Relaxed structures from a DFT study of interstitial H near the interface of pseudomorphic Si0.75Ge0.25 on Si(001)

They can include metastable forms and reference structures, such as a clean host or a free molecule. Learned potentials proposed many of the starting structures, and made any amorphous part.

A periodic cell (Ge30HSi210, net moment 1 μB), relaxed in r2SCAN:
241
Lattice="12.174 0 0 0 12.174 0 0 0 32.9198" pbc="T T T"
Si 7.913 0.599 0.689
Si 11.562 1.853 0.694
Si 3.036 3.032 0.712
Si 6.679 4.286 0.692
Ge 10.342 5.476 0.715
Si 1.828 6.683 0.71
Si 5.468 7.925 0.707
Ge 9.12 9.134 0.715
Ge 0.627 10.308 0.692
Si 4.268 11.564 0.716
Ge 0.01 0.024 2.088
Si 3.657 1.214 2.08
Ge 7.308 2.443 2.084
Si 10.967 3.634 2.105
Si 2.404 4.85 2.064
Si 6.103 6.108 2.058
Si 9.748 7.309 2.12
Si 1.227 8.479 2.108
Si 4.855 9.737 2.088
Si 8.47 10.977 2.088
Ge 4.246 5.496 3.44
Si 7.909 6.709 3.439
Si 1.861 0.608 3.466
Si 5.466 1.797 3.461
Si 9.161 3.031 3.476
Si 0.599 4.274 3.462
Si 11.578 7.894 3.476
Si 3.037 9.133 3.466
Si 6.669 10.351 3.461
Ge 10.304 11.566 3.496
Si 6.085 0.001 4.837
Si 3.608 7.317 4.843
Si 7.292 8.515 4.793
Si 10.967 9.707 4.829
Si 2.459 10.97 4.822
Si 9.72 1.245 4.889
Ge 1.208 2.432 4.867
Ge 4.866 3.625 4.877
Ge 8.529 4.878 4.854
Si -0.001 6.077 4.858
Si 7.886 0.642 6.216
Si 1.817 6.681 6.226
Ge 5.476 7.883 6.206
Ge 9.131 9.077 6.206
Ge 0.613 10.366 6.221
Si 4.255 11.611 6.194
Si 11.535 1.822 6.267
Si 3.026 3.048 6.283
Si 6.703 4.252 6.262
Si 10.377 5.465 6.254
Si 12.169 0.024 7.643
Si 3.65 1.218 7.612
Si 7.302 2.436 7.616
Si 10.959 3.647 7.632
Si 2.423 4.876 7.625
Si 6.078 6.052 7.625
Si 9.712 7.245 7.627
Si 1.198 8.498 7.58
Ge 4.878 9.787 7.595
Ge 8.539 10.981 7.606
Si 1.829 0.629 8.988
Si 5.471 1.845 8.968
Si 9.13 3.024 8.986
Si 0.607 4.265 9.003
Si 4.257 5.445 8.986
Si 7.893 6.645 8.987
Ge 11.549 7.912 9.005
Ge 2.996 9.149 8.99
Si 6.71 10.364 8.986
Si 10.372 11.569 9.025
Ge 6.114 0.026 10.372
Si 9.729 1.209 10.365
Si 1.244 2.45 10.359
Si 4.845 3.628 10.366
Si 8.478 4.823 10.351
Si 0.01 6.071 10.39
Ge 3.632 7.271 10.395
Ge 7.295 8.519 10.367
Si 10.942 9.754 10.416
Si 2.372 10.985 10.373
Ge 11.584 1.793 11.745
Si 6.675 4.195 11.724
Ge 10.304 5.502 11.744
Si 7.951 0.617 11.784
Si 3.035 3.052 11.757
Si 1.797 6.673 11.791
Si 5.46 7.913 11.767
Si 9.123 9.146 11.784
Si 0.602 10.34 11.768
Ge 4.216 11.586 11.757
H 7.531 6.489 12.19
Si 3.611 1.245 13.147
Si 7.324 2.434 13.132
Si 2.463 4.872 13.143
Si 6.208 6.098 13.068
Si 1.245 8.528 13.126
Ge 10.966 3.658 13.177
Si 9.697 7.332 13.162
Ge 4.872 9.728 13.187
Si 8.533 10.965 13.153
Si 0.01 12.134 13.162
Si 1.829 0.574 14.517
Ge 5.477 1.826 14.529
Si 9.099 3.074 14.537
Si 0.661 4.263 14.523
Si 4.287 5.486 14.516
Ge 11.564 7.951 14.509
Si 10.354 11.555 14.519
Si 7.933 6.714 14.591
Si 3.021 9.111 14.554
Si 6.733 10.359 14.55
Ge 9.722 1.222 15.909
Ge 1.236 2.42 15.916
Si 4.884 3.688 15.912
Si 8.522 4.876 15.93
Ge 0.027 6.077 15.925
Si 3.671 7.296 15.898
Si 7.312 8.54 15.929
Si 10.952 9.773 15.925
Si 2.433 10.945 15.904
Si 6.086 12.151 15.925
Si 7.883 0.597 17.303
Si 11.562 1.83 17.311
Si 3.083 3.059 17.292
Si 6.7 4.271 17.287
Si 10.341 5.467 17.3
Si 1.873 6.701 17.3
Si 5.482 7.923 17.275
Si 9.14 9.139 17.287
Si 0.61 10.361 17.279
Si 4.254 11.556 17.273
Si 3.667 1.217 18.64
Si 7.3 2.439 18.648
Si 6.092 6.098 18.644
Si 9.745 7.307 18.645
Si 1.229 8.532 18.64
Si 4.867 9.74 18.644
Si 0.004 0.002 18.654
Si 10.958 3.653 18.663
Si 2.452 4.871 18.658
Si 8.521 10.954 18.657
Si 1.835 0.616 20.004
Si 5.482 1.825 20.013
Si 9.128 3.042 20.013
Si 0.617 4.265 20.011
Si 4.273 5.483 20.015
Si 7.917 6.702 20.007
Si 11.575 7.915 20
Si 3.046 9.137 20.011
Si 6.693 10.345 20.01
Si 10.35 11.566 20.012
Si 6.091 -0.001 21.371
Si 9.741 1.217 21.373
Si 1.224 2.438 21.369
Si 4.875 3.654 21.373
Si 8.522 4.873 21.368
Si 0.006 6.092 21.368
Si 3.655 7.309 21.371
Si 7.305 8.522 21.372
Si 10.961 9.738 21.367
Si 2.44 10.964 21.369
Si 7.916 0.606 22.733
Si 11.569 1.829 22.729
Si 3.047 3.048 22.731
Si 6.7 4.261 22.732
Si 10.351 5.48 22.726
Si 1.829 6.7 22.731
Si 5.48 7.914 22.732
Si 9.134 9.131 22.729
Si 0.611 10.352 22.727
Si 4.264 11.569 22.731
Si 0.001 0.003 24.09
Si 3.654 1.221 24.091
Si 7.308 2.434 24.091
Si 10.959 3.655 24.089
Si 2.436 4.873 24.091
Si 6.088 6.087 24.092
Si 9.742 7.304 24.089
Si 1.219 8.526 24.09
Si 4.872 9.742 24.091
Si 8.525 10.956 24.093
Si 1.827 0.613 25.45
Si 3.045 9.134 25.45
Si 5.48 1.827 25.45
Si 9.133 3.043 25.45
Si 0.61 4.264 25.451
Si 4.262 5.479 25.45
Si 7.916 6.694 25.45
Si 11.567 7.915 25.45
Si 6.697 10.348 25.451
Si 10.35 11.568 25.453
Si 6.086 0 26.811
Si 9.741 1.219 26.815
Si 1.218 2.438 26.812
Si 4.87 3.652 26.81
Si 8.521 4.866 26.811
Si 0 6.089 26.813
Si 3.652 7.306 26.808
Si 7.307 8.521 26.81
Si 10.958 9.74 26.812
Si 2.436 10.961 26.81
Si 7.91 0.609 28.172
Si 11.568 1.83 28.175
Si 3.046 3.046 28.171
Si 6.693 4.258 28.172
Si 10.346 5.475 28.171
Si 1.828 6.699 28.17
Si 5.479 7.91 28.166
Si 9.131 9.133 28.172
Si 0.612 10.35 28.17
Si 4.26 11.567 28.173
Si 0.005 0.002 29.531
Si 3.652 1.221 29.535
Si 7.299 2.432 29.535
Si 10.956 3.654 29.54
Si 2.437 4.873 29.53
Si 6.079 6.084 29.529
Si 9.734 7.301 29.528
Si 1.221 8.525 29.531
Si 4.872 9.735 29.524
Si 8.521 10.959 29.534
Si 1.828 0.609 30.896
Si 5.474 1.827 30.904
Si 9.124 3.04 30.894
Si 0.615 4.264 30.893
Si 4.256 5.48 30.899
Si 7.902 6.696 30.885
Si 11.563 7.908 30.879
Si 3.054 9.125 30.891
Si 6.691 10.349 30.89
Si 10.351 11.573 30.888
Si 8.494 4.866 32.24
Si 0.018 6.097 32.247
Si 7.275 8.515 32.244
Si 10.952 9.735 32.223
Si 2.472 10.96 32.242
Si 9.741 1.218 32.261
Si 1.218 2.437 32.257
Si 4.856 3.654 32.266
Si 3.649 7.304 32.268
Si 6.085 12.17 32.26

A periodic cell (Ge30HSi210, net moment 1 μB), relaxed in r2SCAN:
241
Lattice="12.174 0 0 0 12.174 0 0 0 32.9198" pbc="T T T"
Si 7.917 0.6 0.688
Si 11.565 1.856 0.693
Si 3.039 3.034 0.71
Si 6.682 4.288 0.69
Ge 10.345 5.478 0.715
Si 1.832 6.687 0.709
Si 5.472 7.926 0.706
Ge 9.123 9.136 0.714
Ge 0.631 10.31 0.692
Si 4.272 11.567 0.715
Ge 0.015 0.028 2.086
Si 3.663 1.219 2.08
Ge 7.314 2.446 2.081
Si 10.972 3.637 2.105
Si 2.411 4.854 2.061
Si 6.109 6.111 2.056
Si 9.754 7.311 2.12
Si 1.234 8.482 2.109
Si 4.86 9.74 2.087
Si 8.476 10.98 2.088
Ge 4.253 5.5 3.438
Si 7.915 6.713 3.438
Si 1.866 0.614 3.463
Si 5.475 1.802 3.459
Si 9.166 3.034 3.474
Si 0.608 4.28 3.458
Si 11.585 7.898 3.477
Si 3.045 9.138 3.467
Si 6.674 10.353 3.46
Ge 10.311 11.57 3.496
Si 6.091 0.005 4.834
Si 3.62 7.321 4.843
Si 7.3 8.519 4.792
Si 10.978 9.713 4.83
Si 2.467 10.979 4.821
Si 9.726 1.248 4.889
Ge 1.218 2.44 4.864
Ge 4.88 3.631 4.874
Ge 8.538 4.881 4.853
Si 0.011 6.081 4.857
Si 7.891 0.642 6.214
Si 1.83 6.687 6.225
Ge 5.488 7.886 6.209
Ge 9.14 9.084 6.203
Ge 0.626 10.37 6.223
Si 4.261 11.623 6.195
Si 11.543 1.832 6.262
Si 3.041 3.052 6.277
Si 6.715 4.26 6.265
Si 10.388 5.469 6.251
Si 0.006 0.036 7.634
Si 3.663 1.231 7.62
Si 7.306 2.437 7.612
Si 10.964 3.652 7.633
Si 2.446 4.879 7.617
Si 6.097 6.06 7.635
Si 9.727 7.252 7.619
Si 1.216 8.502 7.586
Ge 4.878 9.794 7.588
Ge 8.54 10.982 7.607
Si 1.839 0.631 8.986
Si 5.482 1.864 8.983
Si 9.127 3.027 8.983
Si 0.631 4.259 8.985
Si 4.274 5.45 8.991
Si 7.921 6.659 8.992
Ge 11.561 7.917 9.001
Ge 3.016 9.145 9.001
Si 6.702 10.37 8.982
Si 10.381 11.586 9.01
Ge 6.12 0.034 10.372
Si 9.735 1.216 10.363
Si 1.263 2.454 10.357
Si 4.883 3.658 10.39
Si 8.515 4.835 10.352
Si 0.07 6.075 10.363
Ge 3.685 7.276 10.412
Ge 7.323 8.54 10.366
Si 10.972 9.781 10.395
Si 2.389 10.989 10.372
Ge 11.599 1.785 11.738
Ge 10.394 5.443 11.7
Si 9.146 9.227 11.749
Si 7.95 0.643 11.783
Si 3.054 3.058 11.759
Si 6.707 4.277 11.764
Si 1.832 6.673 11.787
Si 5.523 7.881 11.804
Si 0.618 10.344 11.762
Ge 4.228 11.584 11.761
H 8.278 6.797 12.128
Si 9.521 7.274 13.004
Si 3.612 1.242 13.147
Si 7.316 2.462 13.127
Si 1.217 8.513 13.111
Ge 10.97 3.63 13.19
Si 2.439 4.859 13.15
Si 6.09 6.068 13.188
Ge 4.866 9.711 13.18
Si 8.523 10.994 13.157
Si 0.01 12.127 13.161
Si 1.826 0.572 14.515
Ge 5.474 1.831 14.527
Si 9.087 3.072 14.539
Si 0.648 4.247 14.53
Si 4.246 5.471 14.529
Ge 11.508 7.922 14.476
Si 2.999 9.098 14.549
Si 6.721 10.356 14.55
Si 10.348 11.561 14.519
Si 7.868 6.692 14.605
Ge 9.714 1.223 15.914
Ge 1.229 2.409 15.923
Si 4.863 3.678 15.923
Si 8.51 4.871 15.937
Ge 12.171 6.068 15.915
Si 3.642 7.29 15.904
Si 7.296 8.537 15.932
Si 10.922 9.756 15.904
Si 2.421 10.937 15.897
Si 6.078 12.151 15.922
Si 7.873 0.594 17.304
Si 11.553 1.825 17.315
Si 3.071 3.047 17.303
Si 6.684 4.265 17.289
Si 10.325 5.459 17.305
Si 1.846 6.702 17.299
Si 5.461 7.918 17.274
Si 9.122 9.134 17.288
Si 0.592 10.344 17.262
Si 4.243 11.551 17.269
Si 3.654 1.206 18.645
Si 6.077 6.095 18.643
Si 9.732 7.303 18.645
Si 1.209 8.528 18.64
Si 4.852 9.736 18.643
Si 12.162 12.161 18.647
Si 7.288 2.433 18.651
Si 10.947 3.647 18.667
Si 2.433 4.867 18.655
Si 8.508 10.951 18.657
Si 1.82 0.603 20.001
Si 5.47 1.818 20.015
Si 9.116 3.037 20.014
Si 0.605 4.261 20.014
Si 4.258 5.48 20.012
Si 7.904 6.699 20.006
Si 11.56 7.911 20.003
Si 3.031 9.133 20.009
Si 6.681 10.34 20.009
Si 10.338 11.56 20.012
Si 9.731 1.212 21.372
Si 1.212 2.43 21.366
Si 4.863 3.65 21.37
Si 8.512 4.869 21.367
Si 12.17 6.088 21.37
Si 3.643 7.306 21.369
Si 7.294 8.519 21.372
Si 10.949 9.734 21.369
Si 2.428 10.958 21.371
Si 6.082 12.167 21.373
Si 7.908 0.602 22.733
Si 11.56 1.824 22.728
Si 3.037 3.042 22.728
Si 6.689 4.258 22.73
Si 10.341 5.477 22.726
Si 1.82 6.697 22.731
Si 5.47 7.911 22.731
Si 9.123 9.127 22.731
Si 0.601 10.347 22.729
Si 4.255 11.564 22.731
Si 12.168 0 24.091
Si 3.647 1.217 24.09
Si 7.301 2.431 24.089
Si 10.952 3.652 24.088
Si 2.429 4.869 24.089
Si 6.081 6.084 24.09
Si 9.734 7.301 24.09
Si 1.212 8.523 24.091
Si 4.864 9.738 24.091
Si 8.518 10.953 24.094
Si 1.821 0.61 25.45
Si 5.474 1.824 25.449
Si 9.127 3.04 25.449
Si 0.604 4.262 25.45
Si 4.255 5.476 25.449
Si 7.909 6.692 25.45
Si 3.039 9.131 25.45
Si 11.56 7.912 25.451
Si 6.691 10.345 25.451
Si 10.344 11.565 25.454
Si 9.737 1.218 26.815
Si 1.215 2.437 26.811
Si 4.867 3.65 26.808
Si 8.517 4.865 26.811
Si 12.17 6.087 26.812
Si 3.648 7.304 26.807
Si 7.303 8.519 26.81
Si 10.954 9.739 26.812
Si 2.433 10.959 26.81
Si 6.083 12.172 26.811
Si 7.908 0.608 28.171
Si 11.565 1.829 28.174
Si 3.043 3.045 28.171
Si 6.69 4.257 28.171
Si 10.343 5.474 28.17
Si 1.825 6.698 28.169
Si 5.476 7.909 28.165
Si 9.128 9.131 28.172
Si 0.609 10.349 28.169
Si 4.257 11.566 28.172
Si 0.004 0.001 29.53
Si 3.652 1.221 29.535
Si 7.298 2.432 29.534
Si 10.955 3.654 29.539
Si 2.436 4.873 29.529
Si 6.079 6.084 29.529
Si 9.733 7.301 29.527
Si 1.221 8.525 29.53
Si 4.872 9.735 29.523
Si 8.521 10.959 29.533
Si 1.828 0.61 30.895
Si 5.474 1.827 30.903
Si 9.124 3.04 30.893
Si 0.615 4.266 30.892
Si 4.256 5.48 30.898
Si 7.903 6.697 30.884
Si 11.564 7.909 30.879
Si 3.054 9.126 30.89
Si 6.691 10.349 30.889
Si 10.352 11.573 30.887
Si 8.497 4.868 32.239
Si 0.02 6.099 32.247
Si 7.278 8.516 32.243
Si 10.955 9.736 32.223
Si 2.474 10.961 32.242
Si 9.744 1.219 32.26
Si 1.221 2.439 32.255
Si 4.858 3.655 32.264
Si 3.651 7.305 32.266
Si 6.088 12.171 32.259

A periodic cell (Ge30HSi210, net moment 1 μB), relaxed in r2SCAN:
241
Lattice="12.174 0 0 0 12.174 0 0 0 32.9198" pbc="T T T"
Si 7.921 0.6 0.691
Si 11.568 1.856 0.694
Si 3.044 3.033 0.71
Si 6.686 4.288 0.69
Ge 10.35 5.478 0.716
Si 1.835 6.686 0.709
Si 5.476 7.926 0.708
Ge 9.128 9.136 0.717
Ge 0.634 10.312 0.694
Si 4.274 11.565 0.716
Ge 0.019 0.031 2.089
Si 3.664 1.216 2.08
Ge 7.316 2.446 2.083
Si 10.977 3.638 2.105
Si 2.417 4.852 2.06
Si 6.114 6.11 2.057
Si 9.759 7.311 2.122
Si 1.238 8.482 2.107
Si 4.864 9.74 2.089
Si 8.482 10.98 2.091
Ge 4.257 5.498 3.438
Si 7.92 6.712 3.439
Si 1.869 0.617 3.469
Si 5.475 1.798 3.458
Si 9.171 3.035 3.473
Si 0.616 4.277 3.458
Si 11.591 7.897 3.478
Si 3.047 9.137 3.466
Si 6.679 10.354 3.462
Ge 10.317 11.57 3.5
Si 6.096 0.006 4.838
Si 3.623 7.321 4.84
Si 7.305 8.519 4.792
Si 10.987 9.711 4.833
Si 2.469 10.977 4.82
Si 9.731 1.252 4.889
Ge 1.222 2.444 4.874
Ge 4.876 3.626 4.872
Ge 8.543 4.88 4.854
Si 0.021 6.079 4.855
Si 7.898 0.649 6.216
Si 10.4 5.464 6.246
Si 1.839 6.686 6.23
Ge 5.489 7.887 6.205
Ge 9.146 9.082 6.202
Ge 0.634 10.368 6.231
Si 4.261 11.623 6.191
Si 11.543 1.833 6.269
Si 3.044 3.061 6.291
Si 6.714 4.248 6.255
Si 0.004 0.034 7.638
Si 3.661 1.227 7.617
Si 7.311 2.44 7.621
Si 10.968 3.655 7.642
Si 2.447 4.892 7.64
Si 6.088 6.046 7.612
Si 9.747 7.248 7.609
Si 1.228 8.497 7.593
Ge 4.879 9.795 7.584
Ge 8.553 10.986 7.602
Si 7.923 6.629 8.942
Si 1.834 0.638 8.985
Si 5.481 1.85 8.978
Si 9.133 3.033 8.999
Si 0.627 4.273 9.006
Si 4.289 5.463 9.011
Ge 11.572 7.92 9.006
Ge 3.032 9.146 9.019
Si 6.709 10.374 8.968
Si 10.384 11.578 9.021
Ge 7.357 8.513 10.282
Ge 6.121 0.024 10.378
Si 9.734 1.211 10.368
Si 1.255 2.455 10.364
Si 4.871 3.639 10.379
Si 8.499 4.846 10.357
Si 0.055 6.087 10.387
Si 10.968 9.768 10.409
Si 2.376 10.997 10.367
Ge 3.73 7.3 10.45
Ge 11.589 1.797 11.747
Si 6.694 4.229 11.75
Ge 10.339 5.511 11.738
Si 9.139 9.153 11.746
Si 7.956 0.617 11.789
Si 3.045 3.063 11.762
Si 1.845 6.691 11.806
Si 0.615 10.348 11.768
Ge 4.205 11.607 11.751
Si 5.724 7.95 11.969
H 6.964 8.402 12.844
Si 7.322 2.436 13.132
Si 9.669 7.329 13.128
Si 1.215 8.525 13.13
Si 8.505 10.947 13.141
Si 3.601 1.253 13.155
Ge 10.948 3.654 13.178
Si 2.435 4.864 13.156
Si 6.082 5.979 13.194
Ge 4.802 9.779 13.222
Si 12.173 12.132 13.164
Si 1.815 0.574 14.521
Ge 5.471 1.827 14.532
Si 9.088 3.067 14.543
Si 0.634 4.255 14.525
Si 4.239 5.455 14.546
Si 7.892 6.667 14.534
Ge 11.525 7.938 14.504
Si 10.333 11.542 14.509
Si 2.972 9.108 14.575
Si 6.698 10.369 14.555
Ge 9.711 1.211 15.907
Ge 1.223 2.417 15.922
Si 4.865 3.668 15.937
Si 8.519 4.878 15.925
Ge 0.007 6.072 15.927
Si 3.65 7.293 15.909
Si 7.292 8.514 15.885
Si 10.931 9.766 15.921
Si 2.412 10.95 15.918
Si 6.083 12.159 15.939
Si 7.877 0.6 17.313
Si 11.549 1.822 17.313
Si 3.067 3.043 17.309
Si 6.695 4.269 17.285
Si 10.327 5.458 17.305
Si 1.854 6.699 17.304
Si 5.477 7.916 17.267
Si 9.111 9.124 17.267
Si 0.588 10.356 17.283
Si 4.245 11.555 17.277
Si 6.081 6.094 18.642
Si 9.73 7.305 18.64
Si 1.214 8.528 18.643
Si 4.86 9.733 18.639
Si 8.506 10.942 18.649
Si 3.652 1.206 18.653
Si 7.294 2.442 18.655
Si 10.947 3.647 18.667
Si 2.437 4.866 18.661
Si 12.161 12.17 18.659
Si 1.82 0.607 20.011
Si 5.473 1.822 20.015
Si 9.119 3.04 20.02
Si 0.606 4.259 20.015
Si 4.263 5.48 20.014
Si 7.907 6.699 20.006
Si 11.56 7.911 20
Si 3.038 9.132 20.007
Si 6.683 10.34 20.009
Si 10.333 11.556 20.011
Si 9.73 1.21 21.373
Si 1.214 2.433 21.373
Si 4.867 3.651 21.373
Si 8.515 4.872 21.371
Si 12.169 6.088 21.368
Si 3.647 7.306 21.37
Si 7.297 8.519 21.372
Si 10.951 9.734 21.369
Si 2.432 10.956 21.372
Si 6.084 12.169 21.372
Si 7.908 0.603 22.735
Si 11.56 1.823 22.73
Si 3.04 3.044 22.732
Si 6.693 4.259 22.733
Si 10.344 5.478 22.729
Si 1.821 6.697 22.729
Si 5.473 7.912 22.733
Si 9.126 9.127 22.731
Si 0.604 10.346 22.729
Si 4.258 11.565 22.732
Si 3.65 1.218 24.091
Si 7.302 2.432 24.092
Si 10.953 3.651 24.089
Si 2.43 4.87 24.09
Si 6.083 6.086 24.093
Si 9.736 7.302 24.092
Si 1.214 8.522 24.091
Si 4.867 9.739 24.092
Si 8.521 10.953 24.095
Si 12.171 12.173 24.091
Si 3.041 9.132 25.45
Si 1.824 0.61 25.451
Si 5.476 1.825 25.451
Si 9.129 3.041 25.451
Si 0.606 4.261 25.451
Si 4.258 5.477 25.451
Si 7.912 6.692 25.452
Si 11.563 7.913 25.452
Si 6.694 10.345 25.453
Si 10.347 11.565 25.454
Si 9.74 1.218 26.816
Si 1.217 2.437 26.812
Si 4.869 3.651 26.81
Si 8.519 4.866 26.813
Si 12.172 6.087 26.813
Si 3.651 7.305 26.808
Si 7.306 8.519 26.812
Si 10.957 9.739 26.814
Si 2.435 10.959 26.81
Si 6.085 12.173 26.812
Si 7.911 0.608 28.172
Si 11.568 1.829 28.175
Si 3.046 3.045 28.172
Si 6.693 4.257 28.173
Si 10.345 5.474 28.172
Si 1.827 6.698 28.17
Si 5.479 7.91 28.167
Si 9.131 9.132 28.173
Si 0.612 10.349 28.171
Si 4.26 11.566 28.174
Si 0.007 0.002 29.531
Si 3.655 1.221 29.536
Si 7.301 2.432 29.535
Si 10.958 3.654 29.54
Si 2.439 4.873 29.53
Si 6.082 6.084 29.53
Si 9.736 7.302 29.529
Si 1.224 8.525 29.531
Si 4.875 9.736 29.525
Si 8.523 10.96 29.535
Si 1.831 0.61 30.896
Si 5.478 1.827 30.904
Si 9.127 3.04 30.895
Si 0.618 4.265 30.893
Si 4.259 5.48 30.899
Si 7.906 6.697 30.886
Si 11.567 7.91 30.88
Si 3.057 9.126 30.891
Si 6.695 10.35 30.891
Si 10.355 11.574 30.889
Si 8.501 4.868 32.241
Si 0.024 6.099 32.246
Si 7.281 8.516 32.245
Si 10.959 9.737 32.225
Si 2.477 10.961 32.242
Si 9.747 1.22 32.261
Si 1.224 2.439 32.256
Si 4.862 3.654 32.264
Si 3.655 7.305 32.268
Si 6.091 12.171 32.262
